Relaxed structures from a DFT study of an adlayer of C2H5 on Co(0001)

They can include metastable forms and reference structures, such as a clean host or a free molecule. Learned potentials proposed many of the starting structures, and made any amorphous part.

A slab (C18Co64H45, net moment 102.3 μB), relaxed in rev-vdW-DF2 with the first 32 atoms held:
127
Lattice="9.913 0 0 -4.9565 8.5849 0 0 0 22.5" pbc="T T F"
Co 0 1.431 6
Co 2.478 1.431 6
Co 4.957 1.431 6
Co 7.435 1.431 6
Co -1.239 3.577 6
Co 1.239 3.577 6
Co 3.717 3.577 6
Co 6.196 3.577 6
Co -2.478 5.723 6
Co 0 5.723 6
Co 2.478 5.723 6
Co 4.957 5.723 6
Co -3.717 7.87 6
Co -1.239 7.87 6
Co 1.239 7.87 6
Co 3.717 7.87 6
Co 1.239 0.715 8.001
Co 3.717 0.715 8.001
Co 6.196 0.715 8.001
Co 8.674 0.715 8.001
Co 0 2.862 8.001
Co 2.478 2.862 8.001
Co 4.957 2.862 8.001
Co 7.435 2.862 8.001
Co -1.239 5.008 8.001
Co 1.239 5.008 8.001
Co 3.717 5.008 8.001
Co 6.196 5.008 8.001
Co -2.478 7.154 8.001
Co 0 7.154 8.001
Co 2.478 7.154 8.001
Co 4.957 7.154 8.001
Co 4.967 1.417 10.015
Co 7.429 1.402 10.04
Co -0.025 1.45 10.034
Co 2.478 1.452 10.015
Co -1.222 3.571 10.041
Co 6.192 3.597 10.002
Co -2.479 5.713 10.011
Co 0.01 5.737 10.004
Co 2.499 5.734 10.023
Co -3.737 7.861 10.024
Co -1.229 7.863 9.999
Co 1.242 7.862 10.018
Co 1.235 3.549 10.083
Co 3.696 3.573 10.062
Co 4.961 5.733 10.067
Co 3.724 7.87 10.059
Co 3.689 0.712 11.906
Co 1.216 0.763 11.883
Co 7.41 2.837 11.908
Co 5.008 2.857 11.909
Co -1.199 5.022 11.916
Co 1.256 5.033 11.897
Co -2.487 7.145 11.901
Co 6.176 0.737 12.014
Co 8.726 0.764 12.038
Co 6.222 4.942 12.014
Co 3.663 4.969 12.005
Co -0.049 7.185 11.985
Co 2.507 7.205 11.99
Co 5.041 7.127 12.124
Co 2.554 2.804 12.205
Co -0.058 2.945 12.2
H 3.823 0.595 13.713
H -1.295 5.174 13.708
H 0.63 0.612 13.801
C -0.113 1.43 13.779
C 3.268 1.572 13.818
H 0.582 2.311 13.789
H 1.893 3.478 13.773
C -0.758 4.186 13.818
C 2.609 4.343 13.755
H 1.893 5.194 13.765
H -2.813 6.283 13.78
H 3.912 6.341 13.842
C -3.474 7.167 13.813
H -2.779 8.026 13.77
C 6.563 1.424 13.9
H 7.165 2.347 13.868
H 5.222 3.395 13.892
C 5.829 4.31 13.9
C 3.233 7.211 13.878
H 3.914 8.069 13.901
H 7.313 0.633 13.95
H 4.088 2.268 13.982
H -1.579 3.492 13.984
H 5.082 5.105 13.952
H 0.662 6.316 13.954
C 0.02 7.197 13.971
H 0.698 8.041 14.021
C -0.73 1.448 15.19
C 2.536 1.474 15.155
C -0.035 4.287 15.161
C 3.226 4.326 15.163
C 6.562 4.323 15.238
C -4.071 7.184 15.218
C -0.813 7.168 15.226
H 1.904 0.597 15.262
C 5.852 1.439 15.257
H 3.857 3.459 15.347
H 0.591 5.168 15.275
H -1.46 6.296 15.316
C 2.573 7.179 15.261
H 5.199 0.584 15.426
H 8.598 0.562 15.423
H 1.907 2.34 15.365
H 8.527 2.3 15.366
H 0.592 3.422 15.375
H 7.159 3.434 15.444
H -2.695 5.183 15.366
H 3.833 5.203 15.379
H 1.925 6.319 15.434
H 5.206 6.323 15.423
H -1.44 8.047 15.366
H 5.244 8.068 15.426
H 5.257 2.331 15.458
H 1.974 8.061 15.478
H 2.439 4.305 15.933
H 3.271 1.438 15.979
H 0.061 1.509 15.956
H -0.776 4.327 15.978
H 3.351 7.131 16.044
H -3.271 7.158 15.976
H 6.612 1.416 16.061
H 5.822 4.375 16.058
H -0.135 7.13 16.104

A slab (C18Co64H45, net moment 103.1 μB), relaxed in rev-vdW-DF2 with the first 32 atoms held:
127
Lattice="9.913 0 0 -4.9565 8.5849 0 0 0 22.5" pbc="T T F"
Co 0 1.431 6
Co 2.478 1.431 6
Co 4.957 1.431 6
Co 7.435 1.431 6
Co -1.239 3.577 6
Co 1.239 3.577 6
Co 3.717 3.577 6
Co 6.196 3.577 6
Co -2.478 5.723 6
Co 0 5.723 6
Co 2.478 5.723 6
Co 4.957 5.723 6
Co -3.717 7.87 6
Co -1.239 7.87 6
Co 1.239 7.87 6
Co 3.717 7.87 6
Co 1.239 0.715 8.001
Co 3.717 0.715 8.001
Co 6.196 0.715 8.001
Co 8.674 0.715 8.001
Co 0 2.862 8.001
Co 2.478 2.862 8.001
Co 4.957 2.862 8.001
Co 7.435 2.862 8.001
Co -1.239 5.008 8.001
Co 1.239 5.008 8.001
Co 3.717 5.008 8.001
Co 6.196 5.008 8.001
Co -2.478 7.154 8.001
Co 0 7.154 8.001
Co 2.478 7.154 8.001
Co 4.957 7.154 8.001
Co 4.941 1.41 10.02
Co -1.252 3.574 10.035
Co 1.236 3.573 9.992
Co 3.729 3.596 10.014
Co 6.207 3.578 10.046
Co -2.473 5.706 10.014
Co -0.014 5.704 9.993
Co 2.502 5.744 10.045
Co 4.978 5.709 10.015
Co -3.719 7.885 10.013
Co -1.231 7.886 10.003
Co 1.262 7.857 10.015
Co 3.702 7.877 10.047
Co 0.007 1.408 10.08
Co 2.491 1.396 10.097
Co 7.445 1.436 10.069
Co 6.163 0.68 11.929
Co 4.932 2.788 11.909
Co 0.008 2.865 11.931
Co 2.466 2.893 11.887
Co 1.248 5.043 11.894
Co 0.004 7.126 11.877
Co -2.463 7.18 11.866
Co 4.944 7.17 11.89
Co 7.446 2.818 12.035
Co -1.18 4.988 12.007
Co 3.658 5.013 12.02
Co 6.21 5.022 12.006
Co 8.675 0.671 12.117
Co 1.242 0.83 12.197
Co 2.418 7.213 12.198
Co 3.71 0.682 12.332
H -2.86 7.086 13.534
H 4.311 3.101 13.576
H 4.95 6.824 13.633
H 5.355 0.106 13.705
H 2.077 3.632 13.737
C 2.448 4.668 13.725
H 1.497 5.261 13.743
H 0.145 6.971 13.714
C 0.971 7.734 13.739
C -2.368 8.114 13.721
H 0.129 2.998 13.791
C 4.143 7.608 13.76
H 1.676 0.157 13.872
H 7.851 0.88 13.865
H 6.343 1.688 13.895
C 7.418 1.902 13.887
C 0.602 1.991 13.912
C 4.087 2.044 13.876
H 4.752 4.789 13.899
H 3.239 6.97 13.873
H 3.004 2.089 13.999
H 6.133 3.736 14.04
H -1.75 4.093 14.03
C 5.842 4.782 13.986
C -1.074 4.941 14.004
H -1.702 5.827 14.009
H -0.246 1.335 14.055
C 3.042 4.846 15.136
C -1.799 7.919 15.132
C -0.222 4.934 15.249
H -1.151 7.048 15.196
C 1.488 7.699 15.183
C 4.431 8.137 15.178
C 1.306 2.024 15.286
C 4.692 1.961 15.299
C 7.747 2.437 15.291
C 6.177 5.442 15.312
H 3.646 5.743 15.264
H -4.419 8.334 15.318
H 3.692 4.01 15.394
H 0.404 4.053 15.36
H 0.427 5.799 15.356
H 5.921 6.496 15.358
H 2.09 6.829 15.431
H 2.09 8.579 15.398
H 3.728 0.182 15.482
H 8.867 0.466 15.46
H 1.898 1.135 15.5
H 5.33 1.101 15.511
H -1.105 2.618 15.454
H 5.304 2.844 15.505
H 1.967 2.874 15.451
H 7.229 3.364 15.543
H -2.689 5.356 15.605
H 2.248 4.872 15.899
H 4.151 7.389 15.937
H -2.599 7.749 15.87
H 0.65 7.716 15.897
H 7.422 1.713 16.062
H 3.894 1.963 16.059
H 0.547 2.067 16.088
H -0.884 4.94 16.14
H 5.591 4.954 16.118
